Relaxed point defects in ScGaSeTe2 (Pnma)

Each is one defect in a periodic cell, named by the atoms that it adds and removes. Nearby atoms may have rearranged, and its site needn't be the most stable one. Unless it was free, the lattice is the bulk crystal's, which may come from another functional.

One interstitial H atom (Ga12HSc12Se12Te24, charge +1), loosely relaxed in r2SCAN:
61
Lattice="10.8398 0 0 0 12.2498 0 0 0 13.299" pbc="T T T"
H 2.993 4.568 1.205
Se 10.023 3.054 1.286
Te 3.09 7.11 1.341
Se 9.963 7.18 1.271
Se 9.975 11.177 1.279
Sc 0.898 0.947 1.383
Te 3.277 2.849 1.411
Sc 0.851 5.198 1.382
Sc 1.022 9.2 1.392
Te 3.098 11.26 1.369
Te 6.445 0.992 2.2
Te 6.418 5.064 2.194
Te 6.38 9.164 2.193
Ga 8.004 3.033 2.732
Ga 7.951 7.125 2.721
Ga 7.973 11.179 2.727
Ga 2.599 7.115 3.907
Ga 2.576 11.195 3.924
Ga 2.591 3.002 3.981
Te 0.979 0.989 4.392
Te 1.011 5.063 4.356
Te 0.999 9.147 4.387
Sc 6.47 0.985 5.211
Sc 6.464 5.078 5.202
Te 8.543 7.116 5.238
Sc 6.453 9.162 5.196
Te 8.547 11.188 5.249
Se 4.61 3.026 5.345
Te 8.547 3.038 5.26
Se 4.603 7.111 5.315
Se 4.597 11.206 5.321
Se 6.235 5.09 7.943
Se 6.233 9.171 7.939
Te 2.297 1.009 8.023
Se 6.24 1.005 7.952
Te 2.293 5.087 8.008
Te 2.292 9.177 8
Sc 4.376 3.044 8.098
Sc 4.369 7.131 8.073
Sc 4.372 11.211 8.082
Te 9.846 3.045 8.832
Te 9.844 7.129 8.816
Te 9.843 11.212 8.827
Ga 8.259 5.089 9.34
Ga 8.255 9.173 9.337
Ga 8.261 1.007 9.352
Ga 2.834 5.103 10.544
Ga 2.824 9.177 10.539
Ga 2.838 0.998 10.561
Te 4.402 3.052 11.085
Te 4.412 7.137 11.058
Te 4.414 11.203 11.072
Sc 9.774 3.048 11.796
Sc 9.774 7.142 11.773
Sc 9.775 11.209 11.789
Te 7.706 1.006 11.892
Te 7.709 5.096 11.88
Te 7.701 9.174 11.878
Se 0.798 1.009 11.961
Se 0.808 5.09 11.97
Se 0.806 9.177 11.956

One interstitial H atom (Ga12HSc12Se12Te24, atomic moments summing to 0.6 μB), relaxed in r2SCAN:
61
Lattice="10.8398 0 0 0 12.2498 0 0 0 13.299" pbc="T T T"
Se 10.065 11.259 1.242
Se 10.011 3.098 1.322
Se 10.01 7.164 1.309
Te 3.125 3.104 1.439
Te 3.12 7.177 1.439
Te 3.115 11.265 1.43
Sc 1.037 1.059 1.536
Sc 1.036 5.138 1.46
Sc 1.034 9.215 1.498
Te 6.417 1.053 2.158
Te 6.397 5.133 2.193
Te 6.415 9.215 2.157
Ga 8.019 11.254 2.619
Ga 7.984 3.091 2.704
Ga 7.983 7.17 2.698
Ga 2.568 3.102 3.964
Ga 2.56 7.167 3.969
Ga 2.55 11.252 3.964
Te 0.983 1.058 4.501
Te 0.973 5.135 4.472
Te 0.978 9.214 4.491
Sc 6.45 1.045 5.158
Te 8.522 3.083 5.246
Sc 6.447 5.126 5.18
Te 8.525 7.17 5.24
Sc 6.455 9.212 5.159
Te 8.53 11.254 5.167
Se 4.596 7.169 5.348
Se 4.589 11.247 5.342
Se 4.594 3.079 5.352
Se 6.255 1.054 7.918
Se 6.288 5.148 7.937
Se 6.259 9.208 7.929
Te 2.338 1.082 8.087
Sc 4.451 3.123 8.129
Te 2.343 5.137 8.076
Sc 4.418 7.164 8.106
Te 2.342 9.203 8.13
Sc 4.438 11.253 8.084
Te 9.786 11.267 8.657
Te 9.877 3.105 8.84
Te 9.883 7.169 8.844
Ga 8.285 1.061 9.312
Ga 8.295 9.22 9.316
Ga 8.294 5.141 9.355
Ga 2.214 0.143 10.468
H 1.075 11.226 10.453
Ga 2.93 5.031 10.618
Ga 2.979 9.066 10.658
Te 4.492 3.007 11.028
Te 4.564 7.062 11.108
Te 4.438 11.222 11.114
Sc 10.213 11.324 11.665
Sc 9.804 3.127 11.845
Sc 9.83 7.183 11.844
Te 7.862 0.981 11.853
Te 7.697 5.127 11.885
Te 7.889 9.324 11.858
Se 0.857 5.155 11.995
Se 0.943 1.327 12.14
Se 0.937 9.086 12.057

One interstitial H atom (Ga24HSc24Se24Te48, charge -1), relaxed in r2SCAN:
121
Lattice="-10.8398 -12.2498 0 10.8398 -12.2498 0 -10.8398 0 13.299" pbc="T T T"
Sc 0.756 -15.311 1.238
Se -0.823 -21.458 1.32
Te 3.036 -17.312 1.346
Te 3.034 -13.307 1.344
Se -0.823 -9.165 1.32
Se -0.828 -5.103 1.319
Se -0.828 -1.022 1.319
Sc 1.077 -19.427 1.45
Se -0.843 -17.516 1.444
Te -7.723 -13.281 1.392
Se -0.843 -13.105 1.443
Sc 1.077 -11.192 1.449
Te -7.697 -9.214 1.416
Te 3.145 -9.158 1.416
Te 3.117 -5.091 1.392
Sc 1.03 -3.06 1.441
Sc -9.804 -11.229 1.453
Sc 1.037 -7.141 1.453
Te -4.457 -19.415 2.231
Te -4.42 -15.311 2.218
Te -4.455 -11.204 2.231
Te 6.398 -11.234 2.215
Te -4.441 -7.136 2.216
Te -4.439 -3.06 2.191
Ga -2.85 -21.446 2.721
Ga -2.849 -9.175 2.721
Ga -2.858 -5.098 2.724
Ga -2.858 -1.024 2.724
Ga -2.891 -17.378 2.775
Ga -2.891 -13.245 2.774
Ga -8.258 -17.357 3.934
Ga 2.547 -17.328 3.882
Ga -8.258 -13.266 3.935
Ga 2.546 -13.294 3.881
Ga -8.261 -9.193 3.952
Ga 2.578 -9.179 3.952
Te -9.835 -15.31 4.441
Te 0.949 -15.311 4.372
Te -9.848 -11.236 4.456
Te 1.016 -11.22 4.452
Te -9.824 -7.152 4.453
Te 0.992 -7.135 4.456
Sc -4.395 -23.492 5.221
Sc -4.38 -19.415 5.22
Sc -4.383 -15.311 5.218
Sc -4.378 -11.208 5.22
Sc -4.394 -7.131 5.222
Sc -4.418 -3.061 5.185
Te -2.301 -21.456 5.257
Se -6.225 -17.366 5.325
Te -2.314 -17.359 5.302
Te -13.154 -13.283 5.262
Se -6.224 -13.256 5.325
Te -2.312 -13.263 5.3
Se 4.571 -13.265 5.316
Te -2.299 -9.166 5.257
Se -6.267 -5.107 5.316
Te -2.314 -5.088 5.262
Se -6.242 -21.441 5.361
Se -6.241 -9.183 5.361
Se -4.631 -3.061 7.919
Se -4.573 -19.422 7.964
Te -8.457 -15.312 7.957
Se -4.578 -15.311 7.965
Se -15.432 -11.236 7.978
Se -4.574 -11.2 7.964
Se -4.592 -7.137 7.979
Te -8.548 -3.063 8.023
Sc -6.451 -21.442 8.117
Te -8.524 -19.39 8.072
Sc -6.425 -17.371 8.089
Sc -6.426 -13.252 8.089
Te -8.524 -11.234 8.071
Te 2.294 -11.216 8.053
Sc -6.451 -9.181 8.116
Te -8.546 -7.157 8.052
Sc -6.468 -5.111 8.074
Sc -6.469 -1.013 8.074
Te -0.977 -17.365 8.865
Te -11.817 -17.326 8.927
Te -11.818 -13.297 8.929
Te -0.977 -13.258 8.864
Te -11.831 -9.222 8.873
Te -0.994 -9.15 8.873
Ga -13.437 -15.311 9.306
Ga -2.552 -15.311 9.36
Ga -13.405 -11.278 9.412
Ga -2.553 -11.203 9.378
Ga -13.393 -7.169 9.378
Ga -2.566 -7.093 9.413
Ga -7.811 -15.312 10.472
Ga -7.999 -23.471 10.592
Ga -7.992 -19.378 10.62
Ga -7.992 -11.246 10.618
Ga -7.999 -7.154 10.591
Ga -8.004 -3.062 10.564
Te -6.409 -21.439 11.108
Te -6.31 -17.39 11.058
Te -17.263 -13.272 11.076
Te -6.31 -13.236 11.057
Te -6.409 -9.189 11.108
Te -6.424 -5.104 11.075
Te -14.127 -15.31 11.801
Se -9.798 -15.311 11.821
Sc -11.86 -21.369 11.867
Te -3.104 -15.311 11.898
Sc -1.033 -13.254 11.858
Te -3.092 -11.197 11.914
Sc -11.859 -9.255 11.867
Te -13.933 -7.175 11.915
Sc -11.873 -5.12 11.859
Se -10.017 -23.46 11.998
Te -13.906 -19.313 11.953
Se -10.022 -19.319 12.006
Sc -11.869 -17.1 12.035
Sc -11.869 -13.524 12.037
Te -13.907 -11.31 11.951
Se -10.023 -11.302 12.005
Se -10.017 -7.161 11.998
Se -10.02 -3.061 11.986
H -11.703 -15.313 13.184
